Relaxed surfaces of KCo20As6 (P-3m1)

Miller indices refer to the conventional cell with roughly a = 10.2 Å, c = 4.1 Å. A slab's termination, or an adsorbate's site, needn't be the most stable one. Unless it was free, the lattice is the bulk crystal's, which may come from another functional.

A (10-10) slab (24 As, 80 Co and 4 K atoms, net moment 141.5 μB), relaxed in r2SCAN:
108
Lattice="8.1214 0 0 0 10.1435 0 0 0 33.1291" pbc="T T F"
K 7.103 0 7.729
Co 3.038 3.911 8.726
Co 7.098 3.909 8.747
Co 3.038 6.232 8.726
Co 7.098 6.235 8.747
As 1.005 2.657 9.142
As 5.07 2.656 9.141
As 1.005 7.487 9.142
As 5.07 7.487 9.141
Co 1.009 5.072 9.321
Co 5.065 5.072 9.32
As 3.032 0 10.771
Co 3.036 2.55 10.759
Co 7.098 2.558 10.789
Co 3.038 5.072 10.815
Co 7.099 5.072 10.832
Co 3.036 7.594 10.759
Co 7.098 7.585 10.789
As 7.093 0 10.868
Co 1.008 3.772 11.415
Co 5.069 3.771 11.413
Co 1.008 6.372 11.415
Co 5.069 6.372 11.413
Co 1.01 1.284 11.459
Co 5.055 1.284 11.459
Co 1.01 8.86 11.459
Co 5.055 8.859 11.459
Co 3.029 1.233 12.888
Co 7.09 1.244 12.917
Co 3.042 3.776 12.89
Co 7.101 3.782 12.909
Co 3.042 6.367 12.89
Co 7.101 6.361 12.909
Co 3.029 8.911 12.888
Co 7.09 8.9 12.917
As 1.022 5.072 13.419
As 5.075 5.072 13.416
Co 5.06 0 13.649
Co 0.997 2.467 13.611
Co 5.054 2.467 13.61
Co 0.997 7.676 13.611
Co 5.054 7.676 13.61
Co 0.997 0 13.652
As 3.016 2.406 15.017
As 7.078 2.413 15.03
As 3.016 7.737 15.017
As 7.078 7.731 15.03
Co 3.03 0 15.093
Co 7.09 0 15.105
Co 1.001 1.223 15.808
Co 5.06 1.225 15.802
Co 1.001 8.92 15.808
Co 5.06 8.918 15.802
K 0.007 5.072 16.568
K 4.054 5.072 16.561
Co 3.059 1.223 17.321
Co 7.123 1.225 17.327
Co 3.059 8.92 17.321
Co 7.123 8.918 17.327
Co 1.031 0 18.036
Co 5.092 0 18.024
As 1.045 2.406 18.112
As 5.104 2.413 18.099
As 1.045 7.737 18.112
As 5.104 7.731 18.099
Co 3.064 0 19.478
Co 7.122 0 19.481
Co 3.063 2.467 19.518
Co 7.128 2.467 19.519
Co 3.063 7.676 19.518
Co 7.128 7.676 19.519
As 3.038 5.072 19.71
As 7.107 5.072 19.714
Co 1.032 1.233 20.241
Co 5.092 1.244 20.212
Co 1.019 3.776 20.239
Co 5.081 3.782 20.22
Co 1.019 6.367 20.239
Co 5.081 6.361 20.22
Co 1.032 8.911 20.241
Co 5.092 8.9 20.212
Co 3.051 1.284 21.67
Co 7.127 1.284 21.67
Co 3.053 3.772 21.714
Co 7.113 3.771 21.716
Co 3.053 6.372 21.714
Co 7.113 6.372 21.716
Co 3.051 8.86 21.67
Co 7.127 8.859 21.67
As 5.089 0 22.261
Co 5.085 2.558 22.34
Co 1.022 5.072 22.314
Co 5.083 5.072 22.297
Co 5.085 7.585 22.34
As 1.028 0 22.358
Co 1.025 2.55 22.37
Co 1.025 7.594 22.37
Co 3.051 5.072 23.808
Co 7.117 5.072 23.809
As 3.055 2.657 23.987
As 7.113 2.656 23.988
As 3.055 7.487 23.987
As 7.113 7.487 23.988
Co 1.023 3.911 24.403
Co 5.084 3.909 24.382
Co 1.023 6.232 24.403
Co 5.084 6.235 24.382
K 5.079 0 25.4

A (0001) slab (18 As, 60 Co and 3 K atoms, net moment 107.5 μB), relaxed in r2SCAN:
81
Lattice="10.1435 0 0 -5.0718 8.7845 0 0 0 25.7641" pbc="T T F"
As 2.722 1.572 7.647
As 7.421 1.572 7.647
As 5.072 5.641 7.647
Co 5.072 1.496 7.85
Co 3.832 3.644 7.85
Co 6.312 3.644 7.85
Co -1.337 3.721 7.913
Co 1.337 3.721 7.913
Co -2.518 5.766 7.913
Co 2.518 5.766 7.913
Co -1.181 8.082 7.913
Co 1.181 8.082 7.913
Co 0 5.856 7.956
K 0 0 8.059
Co 3.843 0.786 9.828
Co 6.301 0.786 9.828
Co 2.602 2.935 9.828
Co 7.541 2.935 9.828
As 0 3.038 9.806
Co 3.831 5.063 9.828
Co 6.312 5.063 9.828
As -2.441 7.266 9.806
As 2.441 7.266 9.806
Co 5.072 2.928 9.944
Co -1.261 5.129 9.865
Co 1.261 5.129 9.865
Co 0 7.312 9.865
Co -1.273 3.683 11.831
Co 1.273 3.683 11.831
Co -2.519 5.84 11.831
Co 2.519 5.84 11.831
Co -1.246 8.046 11.831
Co 1.246 8.046 11.831
As 2.67 1.541 11.88
Co 5.072 1.46 11.9
As 7.474 1.541 11.88
Co 3.801 3.662 11.9
Co 6.343 3.662 11.9
As 5.072 5.702 11.88
Co 0 5.856 11.865
K 0 0 12.882
Co 3.826 0.739 13.933
Co 6.317 0.739 13.933
Co 2.553 2.944 13.933
Co 5.072 2.928 13.899
Co 7.591 2.944 13.933
As 0 3.083 13.884
Co -1.271 5.123 13.864
Co 1.271 5.123 13.864
Co 3.798 5.102 13.933
Co 6.345 5.102 13.933
As -2.402 7.243 13.884
As 2.402 7.243 13.884
Co 0 7.324 13.864
Co 0 5.856 15.82
Co 5.072 1.473 15.899
Co -1.24 3.721 15.936
Co 1.24 3.721 15.936
Co 3.811 3.656 15.899
Co 6.332 3.656 15.899
Co -2.469 5.85 15.936
Co 2.469 5.85 15.936
Co -1.229 7.998 15.936
Co 1.229 7.998 15.936
As 2.631 1.519 15.958
As 7.513 1.519 15.958
As 5.072 5.747 15.958
K 0 0 17.705
Co 5.072 2.928 17.808
Co 3.891 0.702 17.851
Co 6.253 0.702 17.851
Co 2.554 3.018 17.851
Co 7.59 3.018 17.851
Co -1.24 5.14 17.914
Co 1.24 5.14 17.914
Co 3.735 5.064 17.851
Co 6.409 5.064 17.851
Co 0 7.288 17.914
As 0 3.143 18.117
As -2.35 7.213 18.117
As 2.35 7.213 18.117

A (01-11) slab (18 As, 60 Co and 3 K atoms, net moment 107.7 μB), relaxed in r2SCAN:
81
Lattice="10.1435 0 0 5.0718 9.6777 0 0 0 27.1974" pbc="T T F"
As 7.771 5.224 7.823
As 12.516 5.224 7.823
Co 10.144 5.201 7.961
K 5.072 7.675 8.704
Co 3.738 3.328 8.815
Co 6.405 3.328 8.815
Co 8.883 3.311 8.794
Co 11.404 3.311 8.794
Co 8.947 6.791 9.374
Co 11.34 6.791 9.374
As 10.144 1.391 9.485
Co 2.605 1.444 9.667
Co 5.072 1.405 9.739
Co 7.538 1.444 9.667
As 5.072 4.711 10.273
Co 7.679 4.808 10.27
Co 12.608 4.808 10.27
Co 10.144 4.84 10.37
Co 8.982 9.054 10.447
Co 11.305 9.054 10.447
Co 3.816 2.849 11.192
Co 6.327 2.849 11.192
Co 8.901 2.86 11.17
Co 11.386 2.86 11.17
As 7.697 7.056 11.419
As 12.59 7.056 11.419
Co 10.144 7.025 11.489
As 2.664 0.895 12.03
As 7.48 0.895 12.03
Co 5.072 0.849 12.107
Co 3.782 5.027 12.342
Co 6.362 5.027 12.342
Co 8.863 5.077 12.41
Co 11.424 5.077 12.41
Co 8.891 8.543 12.97
Co 11.396 8.543 12.97
Co 2.56 3.08 13.289
Co 5.072 3.076 13.289
Co 7.584 3.08 13.289
As 10.144 3.26 13.296
K 0 0 13.599
As 5.072 6.418 13.901
Co 7.632 6.598 13.909
Co 10.144 6.602 13.908
Co 12.655 6.598 13.909
Co 3.819 1.135 14.228
Co 6.325 1.135 14.228
Co 3.791 4.601 14.787
Co 6.353 4.601 14.787
Co 8.853 4.651 14.855
Co 11.434 4.651 14.855
Co 10.144 8.828 15.091
As 7.736 8.782 15.167
As 12.551 8.782 15.167
Co 5.072 2.653 15.709
As 2.625 2.621 15.779
As 7.518 2.621 15.779
Co 3.829 6.818 16.028
Co 6.314 6.818 16.028
Co 8.888 6.828 16.005
Co 11.399 6.828 16.005
Co 3.91 0.624 16.751
Co 6.233 0.624 16.751
Co 5.072 4.838 16.827
Co 2.608 4.869 16.927
Co 7.536 4.869 16.927
As 10.144 4.967 16.925
Co 7.677 8.234 17.53
Co 12.61 8.234 17.53
Co 10.144 8.273 17.459
As 5.072 8.287 17.712
Co 3.875 2.886 17.823
Co 6.269 2.886 17.823
Co 8.81 6.35 18.382
Co 11.477 6.35 18.382
Co 3.811 6.367 18.403
Co 6.332 6.367 18.403
K 10.144 2.002 18.493
Co 5.072 4.477 19.236
As 2.699 4.453 19.374
As 7.444 4.453 19.374

A (10-10) slab (12 As, 40 Co and 2 K atoms, net moment 70.6 μB), relaxed in r2SCAN with the first 27 atoms held:
54
Lattice="4.0607 0 0 0 10.1435 0 0 0 32.3684" pbc="T T F"
Co 3.03 1.261 12.909
Co 3.06 3.807 12.853
Co 3.06 6.336 12.853
Co 3.03 8.883 12.909
As 1.041 5.072 13.497
Co 0.998 0 13.636
Co 1.001 2.49 13.613
Co 1.001 7.654 13.613
As 3.019 2.415 15.031
As 3.019 7.728 15.031
Co 3.03 0 15.092
Co 1.001 1.225 15.804
Co 1.001 8.919 15.804
K 0 5.072 16.565
Co 3.06 1.225 17.325
Co 3.06 8.919 17.325
Co 1.03 0 18.037
As 1.041 2.415 18.098
As 1.041 7.728 18.098
Co 3.062 0 19.493
Co 3.06 2.49 19.516
Co 3.06 7.654 19.516
As 3.019 5.072 19.632
Co 1.03 1.261 20.221
Co 1.03 8.883 20.221
Co 1.001 3.807 20.276
Co 1.001 6.336 20.276
K 3.05 0 7.841
Co 3.052 3.904 8.707
Co 3.052 6.239 8.707
As 1.021 2.643 9.102
As 1.021 7.5 9.102
Co 1.022 5.072 9.283
Co 3.049 2.559 10.752
Co 3.054 5.072 10.786
Co 3.049 7.585 10.752
As 3.039 0 10.893
Co 1.024 3.791 11.414
Co 1.024 6.353 11.414
Co 1.009 1.302 11.458
Co 1.009 8.842 11.458
Co 3.052 1.283 21.663
Co 3.037 3.788 21.697
Co 3.037 6.355 21.697
Co 3.052 8.86 21.663
As 1.022 0 22.314
Co 1.007 5.072 22.343
Co 1.012 2.547 22.378
Co 1.012 7.596 22.378
Co 3.039 5.072 23.807
As 3.04 2.664 23.949
As 3.04 7.479 23.949
Co 1.009 3.902 24.407
Co 1.009 6.241 24.407

A (12-31) slab (24 As, 80 Co and 4 K atoms, net moment 146 μB), relaxed in r2SCAN with the first 47 atoms held:
108
Lattice="10.9261 0 0 -1.6901 12.8838 0 0 0 27.8127" pbc="T T F"
Co 4.278 4.747 11.727
Co 9.273 7.931 11.794
Co 3.401 11.201 11.78
Co 6.174 6.272 12.184
Co 0.335 9.49 12.207
Co 5.293 12.731 12.234
As 1.896 5.556 12.322
Co 7.727 2.244 12.388
Co 6.925 8.619 12.435
As 1.163 11.823 12.444
As 9.582 3.819 12.798
Co 3.821 7.023 12.808
Co 4.709 0.514 12.855
As 8.849 10.085 12.921
Co 5.452 2.91 13.008
Co -0.516 6.151 13.035
Co 4.572 9.369 13.058
Co 1.472 7.71 13.449
Co 7.344 4.441 13.462
Co 6.467 10.894 13.516
Co 8.098 6.811 13.682
Co 2.231 10.055 13.697
As 8.847 0.384 13.79
K 1.509 2.758 13.906
As 5.098 5.132 14.022
Co -0.903 8.345 14.116
Co 4.156 11.588 14.131
Co 5.787 7.505 14.297
Co 6.601 1.075 14.351
Co -0.144 10.689 14.364
Co 8.492 2.605 14.804
Co 7.683 9.03 14.755
Co 1.844 12.248 14.777
As 3.405 8.314 14.892
As 4.363 1.697 15.014
Co 9.236 5.002 14.958
Co 8.434 11.376 15.005
Co 6.218 3.271 15.425
As 0.165 6.576 15.369
Co 5.33 9.781 15.378
As -0.568 12.843 15.491
Co 6.962 5.668 15.579
Co 0.993 8.909 15.606
Co 6.081 12.127 15.628
Co 8.853 7.199 16.032
Co 2.982 10.468 16.019
Co 9.666 0.768 16.086
As 5.853 4.592 7.803
K 7.098 9.65 8.14
Co 3.524 5.354 8.554
As 4.082 7.854 8.57
Co 6.924 2.898 9.083
Co 1.148 6.01 9.21
Co 7.721 5.187 9.285
Co 1.871 8.384 9.265
Co 4.702 3.577 9.652
Co 9.735 6.598 9.739
Co 3.727 9.953 9.742
As -0.356 9.068 9.765
Co 5.425 5.944 9.868
Co 4.539 12.337 9.952
As 8.087 1.112 10.081
Co 2.314 4.302 10.284
As 7.377 7.353 10.33
Co 1.519 10.556 10.336
Co 4.078 0.048 10.492
Co 8.882 3.452 10.479
Co 3.07 6.644 10.475
Co 5.827 1.681 10.863
Co -0.079 4.89 10.889
Co 4.971 8.127 10.931
K 0.161 0.289 11.069
Co 0.679 7.311 11.135
Co 6.579 4.094 11.169
As 5.691 10.482 11.179
As 3.489 2.335 11.271
Co 8.481 5.595 11.58
Co 2.664 8.837 11.641
Co 9.586 9.565 16.171
Co 3.783 12.788 16.236
As 10.444 3.174 16.535
Co 7.364 1.42 16.642
As 6.559 7.924 16.646
Co 0.64 11.089 16.672
Co 3.098 0.598 16.921
Co 8.117 3.83 16.95
Co 7.271 10.271 16.883
Co 5.058 2.044 17.328
Co 9.864 5.463 17.318
Co 9.184 11.762 17.332
K 3.122 6.2 17.434
Co 0.701 1.212 17.528
Co -0.205 7.842 17.469
As 4.883 10.998 17.523
As 5.85 4.374 17.693
Co 7.706 6.055 17.855
Co 6.824 12.447 17.943
As 1.654 9.35 18.038
Co 8.52 8.463 18.069
Co 2.528 11.779 18.072
Co 9.235 1.936 18.158
Co 6.232 0.312 18.519
Co -0.56 10.026 18.544
Co 0.179 12.385 18.605
Co 7.014 2.609 18.727
As 8.155 10.571 19.222
Co 10.414 0.165 19.257
As 8.09 0.919 20.004

A (21-31) slab (24 As, 80 Co and 4 K atoms, net moment 146 μB), relaxed in r2SCAN with the first 48 atoms held:
108
Lattice="10.9261 0 0 1.6901 12.8838 0 0 0 27.7465" pbc="T T F"
Co 8.901 0.631 11.712
Co 9.8 7.043 11.728
Co 3.906 3.814 11.779
Co 7.005 2.156 12.171
Co 1.939 5.334 12.155
Co 7.908 8.575 12.182
As 0.387 1.384 12.255
Co 6.254 4.502 12.42
As 1.12 7.651 12.378
Co 7.143 11.011 12.373
K 3.199 10.126 12.588
Co 9.38 2.867 12.756
Co 10.182 9.241 12.803
As 5.279 12.601 12.798
As 4.321 5.984 12.921
Co 2.769 2.035 13.021
Co 8.63 5.212 13.006
Co 9.417 11.677 12.994
Co 5.835 0.325 13.448
Co 0.802 3.554 13.397
Co 6.734 6.738 13.464
Co 10.97 5.897 13.644
Co 5.08 2.697 13.67
As 6.053 9.095 13.724
As 8.073 1.031 14.022
Co 3.155 4.229 14.102
Co 9.046 7.429 14.077
Co 7.392 3.388 14.282
Co 2.397 6.572 14.349
Co 8.291 9.801 14.298
Co 5.496 4.914 14.741
Co 11.356 8.091 14.726
As 9.804 4.142 14.826
Co 6.399 11.333 14.753
Co 3.943 0.885 14.943
As 10.537 10.409 14.948
Co 4.745 7.26 14.99
K 0 0 15.158
Co 7.871 5.624 15.327
As 2.079 2.475 15.369
Co 8.673 11.999 15.373
As 2.812 8.742 15.491
Co 6.218 1.551 15.564
Co 1.26 4.792 15.591
Co 7.12 7.97 15.576
Co 4.326 3.083 16.019
Co 10.219 6.312 15.967
Co 5.225 9.495 16.035
As 7.301 0.428 7.79
Co 9.633 1.201 8.514
As 9.057 3.679 8.543
Co 7.912 11.629 9.084
Co 1.105 1.862 9.161
Co 11.267 4.213 9.206
Co 5.456 1.053 9.28
K 4.879 7.071 9.446
Co 10.141 12.327 9.638
Co 3.461 2.48 9.707
As 2.549 4.856 9.697
Co 9.451 5.79 9.684
Co 7.736 1.809 9.841
Co 8.649 8.214 9.911
As 6.719 9.86 10.119
Co 10.85 0.15 10.236
As 5.804 3.27 10.269
Co 11.659 6.402 10.277
Co 10.109 2.484 10.432
Co 10.802 8.807 10.458
Co 5.978 12.212 10.484
Co 2.344 0.777 10.848
Co 9.017 10.424 10.846
Co 8.206 3.974 10.888
Co 1.566 3.155 11.094
As 7.538 6.319 11.139
Co 8.286 12.851 11.16
As 11.323 11.116 11.288
Co 4.705 1.486 11.561
Co 10.528 4.68 11.585
Co 3.597 5.446 16.161
Co 9.42 8.64 16.186
As 4.492 11.894 16.459
As 6.588 3.807 16.608
Co 7.529 10.159 16.587
Co 1.633 6.971 16.653
Co 5.919 6.152 16.858
Co 11.781 9.349 16.899
Co 6.799 12.586 16.9
Co 3.324 1.319 17.289
Co 4.016 7.642 17.314
Co 9.838 10.798 17.262
Co 2.466 3.724 17.47
As 8.321 6.856 17.478
Co 3.275 9.976 17.511
As 7.406 0.266 17.627
Co 5.476 1.912 17.836
Co 6.389 8.317 17.906
As 11.576 5.27 18.049
Co 10.664 7.646 18.039
Co 4.675 4.336 18.063
Co 5.675 10.682 18.108
K 9.246 3.055 18.301
Co 2.859 5.913 18.54
Co 8.67 9.073 18.467
Co 2.094 8.264 18.585
Co 7.904 11.381 18.663
As 5.069 6.447 19.203
Co 4.493 8.925 19.232
As 6.825 9.698 19.956

A (11-21) slab (24 As, 80 Co and 4 K atoms, net moment 144.3 μB), relaxed in r2SCAN with the first 47 atoms held:
108
Lattice="10.9261 0 0 -3.1993 10.4472 0 0 0 29.7109" pbc="T T F"
As 3.588 2.273 12.421
Co 6.589 3.984 12.504
Co -0.037 4.913 12.5
Co 3.062 6.617 12.529
As -0.346 9.146 12.538
As 7.34 7.345 12.572
Co 3.784 10.079 12.558
Co 4.709 0.124 13.323
Co 7.727 1.916 13.296
Co 4.278 4.505 13.271
Co 8.514 5.364 13.302
Co 0.722 7.124 13.317
Co 4.958 7.982 13.348
As 1.896 5.143 14.047
Co 5.452 2.409 14.062
As 9.582 3.341 14.082
Co 6.174 5.871 14.09
Co -1.653 7.575 14.12
Co 2.647 8.504 14.115
As 5.647 10.215 14.198
Co 6.601 0.3 14.911
K 1.509 2.041 14.895
Co 7.344 3.781 14.878
Co -0.516 5.544 14.885
Co 3.821 6.445 14.879
Co 6.925 8.083 14.91
Co 0.335 8.984 14.904
As 5.098 4.313 15.591
As 4.363 0.74 15.707
Co 8.492 1.672 15.727
Co 8.098 6.025 15.674
Co 1.472 6.954 15.669
Co 4.572 8.658 15.699
As -2.077 9.385 15.742
Co 5.787 6.546 16.441
Co 6.218 2.165 16.493
Co 9.236 3.957 16.466
Co -0.903 7.404 16.472
Co 2.231 9.165 16.487
Co 6.467 10.023 16.518
Co 6.962 4.45 17.232
As 3.405 7.184 17.217
Co 7.356 0.097 17.285
As 0.165 5.382 17.252
Co 7.683 7.911 17.26
Co -0.144 9.615 17.29
As 10.356 1.808 17.368
K 5.196 8.219 7.652
As 2.579 6.105 7.857
Co 6.229 3.411 8.012
Co 7.256 1.508 8.71
Co 3.863 4.053 8.71
Co 8.175 4.871 8.69
Co 0.414 6.585 8.716
As -1.831 7.165 9.231
Co 9.177 2.896 9.37
Co 1.57 4.572 9.389
As 5.806 5.384 9.361
Co 5.045 1.97 9.496
Co 2.254 8.015 9.452
Co -0.791 5.067 10.112
Co 2.878 10.294 10.105
Co 2.795 2.54 10.161
Co 6.956 3.363 10.217
Co 3.431 5.944 10.195
Co 0.05 8.507 10.203
As 0.388 3.001 10.715
K -3.086 10.13 10.837
Co 3.918 0.319 10.879
As 8.09 1.22 10.904
Co 4.667 3.858 10.959
Co 7.805 5.558 10.962
Co 1.161 6.457 11.036
As 4.148 8.23 10.964
Co 5.841 1.709 11.742
Co 2.284 4.391 11.718
Co 5.404 6.069 11.719
Co -1.189 6.914 11.709
Co 8.944 3.49 11.757
Co 1.904 8.682 11.773
Co 8.831 5.866 18.008
Co -2.476 10.148 18.042
Co 4.992 0.591 18.126
Co 8.096 2.363 18.052
Co 0.994 7.59 18.051
Co 5.328 8.462 18.061
As 6.554 6.33 18.841
Co -1.348 8.077 18.762
Co 9.268 0.232 18.861
Co -0.878 3.737 18.865
Co 2.922 8.965 18.889
As 2.62 1.033 18.98
As 5.916 2.759 18.955
K 3.062 4.474 19.319
Co 6.989 0.735 19.549
Co 0.253 1.575 19.623
Co 7.899 4.275 19.565
Co -0.268 5.996 19.591
Co 7.256 8.593 19.589
Co 0.613 9.454 19.591
Co 8.977 2.136 20.239
Co 8.46 6.587 20.34
Co -1.748 9.937 20.341
As 1.596 7.397 20.437
As 4.848 9.229 20.386
Co 10.155 0.026 21.043
Co -0.598 7.956 21.052
As 8.171 8.441 21.924

A (20-21) slab (24 As, 80 Co and 4 K atoms, net moment 145.6 μB), relaxed in r2SCAN with the first 39 atoms held:
108
Lattice="10.1435 0 0 -5.0718 11.9635 0 0 0 28.0084" pbc="T T F"
Co -1.265 8.918 12.219
Co 1.265 8.918 12.219
Co 3.847 2.877 12.274
Co 6.297 2.877 12.274
Co 3.811 8.897 12.279
Co 6.332 8.897 12.279
Co -1.261 11.336 12.748
Co 1.261 11.336 12.748
Co 3.847 5.392 12.753
Co 6.297 5.392 12.753
Co -3.807 11.315 12.808
Co 3.807 11.315 12.808
Co 5.072 1.284 13.743
As -2.657 7.346 13.728
As 2.657 7.346 13.728
Co 2.582 1.269 13.761
Co 7.561 1.269 13.761
Co 5.072 7.294 13.761
As 0 1.211 13.87
K 0 5.513 14.004
As 0 9.815 14.139
Co 5.072 3.732 14.247
Co -2.582 9.758 14.248
Co 2.582 9.758 14.248
As 2.657 3.68 14.281
As 7.487 3.68 14.281
Co 5.072 9.742 14.265
Co -1.265 11.675 15.201
Co 1.265 11.675 15.201
Co 3.847 5.634 15.255
Co 6.297 5.634 15.255
Co -3.811 11.654 15.261
Co 3.811 11.654 15.261
Co 3.811 2.129 15.729
Co 6.332 2.129 15.729
Co 3.847 8.149 15.735
Co 6.297 8.149 15.735
Co 1.265 2.108 15.789
Co 8.879 2.108 15.789
K 5.072 10.517 6.639
As 5.072 7.5 7.796
Co 0 7.644 8.04
Co -2.535 7.665 8.009
Co 2.535 7.665 8.009
Co 0 10.13 8.33
As -2.345 10.209 8.257
As 2.345 10.209 8.257
Co 3.892 0.062 9.358
Co 6.251 0.062 9.358
Co -1.288 6.199 9.35
Co 1.288 6.199 9.35
Co 3.856 6.154 9.35
Co 6.287 6.154 9.35
Co -1.284 8.611 9.78
Co 1.284 8.611 9.78
Co 3.837 8.589 9.801
Co 6.306 8.589 9.801
Co 3.928 2.546 9.856
Co 6.215 2.546 9.856
K 0 2.574 10.353
As 2.631 4.543 10.601
As 7.512 4.543 10.601
Co 5.072 4.519 10.754
Co -2.529 10.466 10.772
Co 0 10.485 10.848
Co 2.529 10.466 10.772
As 5.072 10.469 10.862
As 0 7.077 11.189
As 2.634 0.911 11.282
Co 5.072 0.947 11.301
As 7.51 0.911 11.282
Co -2.606 7.001 11.288
Co 2.606 7.001 11.288
Co 5.072 7.011 11.309
Co 2.601 4.03 16.719
Co 5.072 4.014 16.697
Co 7.542 4.03 16.719
As -2.617 10.107 16.727
As 2.617 10.107 16.727
Co 5.072 10.08 16.708
As 0 3.958 16.815
As 5.072 0.558 17.146
Co 0 0.541 17.157
Co 2.532 0.555 17.231
Co 7.611 0.555 17.231
Co 5.072 6.505 17.258
As -2.613 6.494 17.416
As 2.613 6.494 17.416
Co 3.93 8.481 18.149
Co 6.214 8.481 18.149
Co 1.279 2.413 18.226
Co 3.834 2.433 18.196
Co 6.309 2.433 18.196
Co 8.865 2.413 18.226
K 0 8.598 18.253
Co 3.856 4.865 18.647
Co 6.288 4.865 18.647
Co -3.888 10.971 18.646
Co 3.888 10.971 18.646
Co -1.294 4.815 18.664
Co 1.294 4.815 18.664
As 2.378 0.827 19.726
As 7.765 0.827 19.726
Co 0 0.902 19.673
Co 2.547 3.343 20.003
Co 7.597 3.343 20.003
Co 0 3.372 19.973
As 5.072 3.471 20.169

A (10-11) slab (18 As, 60 Co and 3 K atoms, net moment 110 μB), relaxed in r2SCAN:
81
Lattice="10.1435 0 0 -5.0718 9.6777 0 0 0 26.034" pbc="T T F"
As 5.072 5.492 7.761
Co -2.546 5.557 7.95
Co 2.546 5.557 7.95
Co 0 5.609 8.005
Co 3.926 0.181 8.301
Co 6.218 0.181 8.301
K 5.072 9.544 8.52
Co 3.842 3.719 8.796
Co 6.302 3.719 8.796
Co -1.276 3.793 8.798
Co 1.276 3.793 8.798
As -2.351 7.807 8.898
As 2.351 7.807 8.898
Co 0 7.88 9.013
As 2.576 1.828 9.488
As 7.567 1.828 9.488
Co 5.072 1.777 9.63
Co -1.273 5.932 9.971
Co 1.273 5.932 9.971
Co 3.838 5.886 9.971
Co 6.306 5.886 9.971
Co -1.213 9.364 10.628
Co 1.213 9.364 10.628
As 0 4.057 10.834
Co 2.602 3.943 10.893
Co 7.541 3.943 10.893
Co 5.072 3.953 10.907
Co -2.519 7.409 11.431
Co 2.519 7.409 11.431
Co 0 7.426 11.512
As 5.072 7.395 11.547
Co 3.82 1.923 11.733
Co 6.323 1.923 11.733
Co -1.283 5.47 12.39
Co 1.283 5.47 12.39
Co 3.813 5.476 12.409
Co 6.331 5.476 12.409
As -2.408 9.551 12.737
Co 0 9.635 12.744
As 2.408 9.551 12.737
K 0 1.704 13.017
As 2.664 3.534 13.297
Co 5.072 3.451 13.291
As 7.48 3.534 13.297
Co -3.789 7.615 13.644
Co -1.259 7.609 13.625
Co 1.259 7.609 13.625
Co 3.789 7.615 13.644
Co 3.82 1.485 14.301
Co 6.323 1.485 14.301
As 0 5.691 14.487
Co 5.072 5.659 14.522
Co -2.553 5.677 14.603
Co 2.553 5.677 14.603
Co -2.47 9.143 15.141
Co 0 9.132 15.127
Co 2.47 9.143 15.141
As 5.072 9.028 15.2
Co 3.858 3.721 15.407
Co 6.285 3.721 15.407
Co -1.234 7.199 16.063
Co 1.234 7.199 16.063
Co 3.799 7.154 16.063
Co 6.345 7.154 16.063
Co 5.072 1.631 16.404
As 2.576 1.58 16.546
As 7.567 1.58 16.546
Co 5.072 5.205 17.021
As -2.721 5.279 17.136
As 2.721 5.279 17.136
Co -3.796 9.293 17.236
Co 3.796 9.293 17.236
Co -1.23 9.367 17.238
Co 1.23 9.367 17.238
K 0 3.541 17.514
Co 3.926 3.226 17.733
Co 6.218 3.226 17.733
Co 5.072 7.476 18.029
Co -2.526 7.528 18.084
Co 2.526 7.528 18.084
As 0 7.593 18.273

A (11-20) slab (18 As, 60 Co and 3 K atoms, net moment 106 μB), relaxed in r2SCAN:
81
Lattice="4.0607 0 0 0 17.5691 0 0 0 30.6826" pbc="T T F"
As 3.013 7.175 7.711
As 1.048 10.394 7.711
Co 0.974 5.923 8.017
Co 3.086 11.646 8.017
Co 1.004 8.125 9.026
Co 3.057 9.444 9.026
Co 0.958 3.865 9.126
Co 3 5.163 9.07
Co 1.06 12.406 9.07
Co 3.103 13.704 9.126
K 0 0 10.134
As 2.981 3.013 10.119
As 1.08 14.556 10.119
Co 3.017 7.304 10.225
Co 1.044 10.265 10.225
Co 0.98 5.877 10.413
Co 3.081 11.692 10.413
Co 0.975 8.055 11.496
Co 3.085 9.514 11.496
Co 0.984 3.737 11.593
Co 3.013 5.089 11.558
Co 1.048 12.48 11.558
Co 3.077 13.833 11.593
As 3.01 7.22 12.618
As 1.051 10.35 12.618
Co 3.036 2.932 12.805
Co 0.99 5.851 12.848
Co 3.071 11.718 12.848
Co 1.025 14.637 12.805
As 1.022 1.503 12.903
As 3.039 16.066 12.903
Co 3.048 0.761 14.103
Co 1.007 3.606 14.085
Co 3.038 5.017 14.086
Co 1.022 12.552 14.086
Co 3.054 13.963 14.085
Co 1.013 16.808 14.103
Co 1.015 1.442 15.341
Co 3.04 2.901 15.341
As 1.02 5.677 15.341
K 0 8.785 15.341
As 3.04 11.892 15.341
Co 1.02 14.668 15.341
Co 3.046 16.127 15.341
Co 3.048 0.761 16.58
Co 1.007 3.606 16.598
Co 3.038 5.017 16.597
Co 1.022 12.552 16.597
Co 3.054 13.963 16.598
Co 1.013 16.808 16.58
As 1.022 1.503 17.78
Co 0.99 5.851 17.835
Co 3.071 11.718 17.835
As 3.039 16.066 17.78
Co 3.036 2.932 17.878
Co 1.025 14.637 17.878
As 3.01 7.22 18.065
As 1.051 10.35 18.065
Co 0.984 3.737 19.089
Co 3.013 5.089 19.124
Co 1.048 12.48 19.124
Co 3.077 13.833 19.089
Co 0.975 8.055 19.187
Co 3.085 9.514 19.187
Co 0.98 5.877 20.27
Co 3.081 11.692 20.27
K 0 0 20.548
Co 3.017 7.304 20.457
Co 1.044 10.265 20.457
As 2.981 3.013 20.563
As 1.08 14.556 20.563
Co 0.958 3.865 21.557
Co 3 5.163 21.612
Co 1.06 12.406 21.612
Co 3.103 13.704 21.557
Co 1.004 8.125 21.657
Co 3.057 9.444 21.657
Co 0.974 5.923 22.666
Co 3.086 11.646 22.666
As 3.013 7.175 22.972
As 1.048 10.394 22.972
